Relaxed structures: Fm-3m NaI(110) on Im-3 IrSb3(110)

2 cells of NaI(110) on 1 of IrSb3(110), with [1-12] along [1-1-1]; the film is strained by +2.9% and +2.9% in the plane and −1.9% along its normal. The learned potential PET-MAD placed the film on the substrate, for up to three pairs of terminations. DFT then relaxed up to 6 Å on each side of the interface, with the rest of the substrate held and the rest of the film rigid, and the same atoms of each slab alone.

The interface (16 I, 16 Ir, 16 Na and 48 Sb atoms), relaxed in r2SCAN+rVV10:
96
Lattice="8.0458 0 0 -2.682 7.5857 0 0 0 57.6" pbc="T T F"
Ir 3.998 0.118 7.248
Sb 2.631 2.128 7.87
Sb 4.612 4.264 7.935
Sb 0.064 5.656 8.029
Sb 6.89 2.585 9.227
Sb 5.437 0.147 9.265
Sb -1.616 6.848 10.077
Ir 1.307 1.918 10.159
Sb 1.706 4.518 10.205
Ir 4.064 5.663 10.178
Sb 3.611 1.348 11.263
Sb 5.259 3.674 11.336
Sb 0.048 5.654 12.235
Sb 0.039 1.798 12.482
Sb 3.682 6.95 12.482
Ir 4.023 0 13.488
Ir -1.341 3.793 13.488
Sb 1.682 0.636 14.494
Sb 5.325 5.788 14.494
Sb 5.325 1.924 14.713
Sb 0.039 3.919 15.719
Sb 1.682 6.243 15.719
Sb 3.682 3.086 16.725
Sb 7.046 0.707 16.82
Ir 1.341 1.896 16.773
Ir 4.023 5.689 16.773
Sb -1.682 5.136 17.826
Sb -0.039 7.46 17.826
Sb 5.403 1.869 18.833
Sb 1 3.157 19.051
Sb 2.721 5.591 19.051
Ir 4.023 0 20.057
Ir -1.341 3.793 20.057
Sb 2.643 1.995 21.064
Sb 4.364 4.429 21.064
Sb -0.039 5.717 21.282
Sb 5.403 0.126 22.288
Sb 7.046 2.45 22.288
Ir 1.341 1.896 23.342
Ir 4.023 5.689 23.342
Sb -1.682 6.879 23.295
Sb 1.682 4.5 23.389
Sb 3.682 1.343 24.396
Sb 5.325 3.667 24.396
Sb 0.039 5.662 25.402
Sb 0.039 1.798 25.62
Sb 3.682 6.95 25.62
Ir 4.023 0 26.627
Ir -1.341 3.793 26.627
Sb 1.681 0.638 27.671
Sb 5.33 5.798 27.651
Sb 5.315 1.93 27.87
Sb 1.696 6.187 28.777
Sb 0.042 3.848 28.871
Sb 3.675 3.112 29.92
Ir 3.977 5.715 29.942
Sb 7.008 0.756 30.037
Ir 1.357 1.877 30.004
Sb -1.688 5.112 30.913
Sb 0.117 7.327 30.903
Sb 5.315 1.936 32.035
Sb 2.461 5.798 32.127
Sb 0.938 3.187 32.321
Ir 6.621 3.891 33.1
I -0.722 6.348 34.59
Na -0.382 1.124 34.676
Na 2.101 4.922 35.088
I 4.884 3.329 35.203
Na 3.559 1.106 37.049
I 0.911 2.929 37.133
I 3.52 6.953 37.059
Na -1.748 5.028 37.251
Na 2.276 4.934 39.315
I -0.403 6.857 39.336
Na 7.57 1.161 39.357
I 4.915 3.061 39.381
Na 3.593 1.159 41.566
I 0.911 3.056 41.566
Na 6.274 4.952 41.566
I 3.592 6.848 41.566
Na 7.615 1.159 43.779
I 4.934 3.056 43.779
Na 2.251 4.952 43.779
I -0.43 6.848 43.779
Na 3.593 1.159 45.992
I 0.911 3.056 45.992
Na 6.274 4.952 45.992
I 3.592 6.848 45.992
I 4.939 3.053 48.182
I -0.425 6.846 48.182
Na 7.628 1.158 48.305
Na 2.264 4.951 48.305
Na 3.605 1.153 50.171
Na 6.287 4.945 50.171
I 0.923 3.049 50.419
I 3.605 6.842 50.419

The strained slab of Fm-3m NaI(110) alone (16 I and 16 Na atoms), relaxed in r2SCAN+rVV10:
32
Lattice="8.0458 0 0 -2.682 7.5857 0 0 0 28.8" pbc="T T F"
I 4.959 3.052 6.661
I -0.405 6.845 6.661
Na -0.403 1.157 6.925
Na 2.279 4.95 6.925
Na 3.615 1.16 8.769
Na -1.748 4.953 8.769
I 0.931 3.058 8.914
I 3.613 6.851 8.914
Na 7.633 1.162 11.122
I 4.948 3.06 11.083
Na 2.269 4.955 11.122
I -0.416 6.852 11.083
Na 3.605 1.164 13.285
I 0.923 3.06 13.285
Na 6.287 4.956 13.285
I 3.605 6.853 13.285
Na 7.628 1.164 15.498
I 4.946 3.06 15.498
Na 2.264 4.956 15.498
I -0.418 6.853 15.498
Na 3.605 1.164 17.711
I 0.923 3.06 17.711
Na 6.287 4.956 17.711
I 3.605 6.853 17.711
I 4.951 3.058 19.901
I -0.413 6.851 19.901
Na -0.406 1.162 20.024
Na 2.276 4.955 20.024
Na 3.618 1.157 21.89
Na -1.746 4.95 21.89
I 0.935 3.054 22.139
I 3.617 6.847 22.139
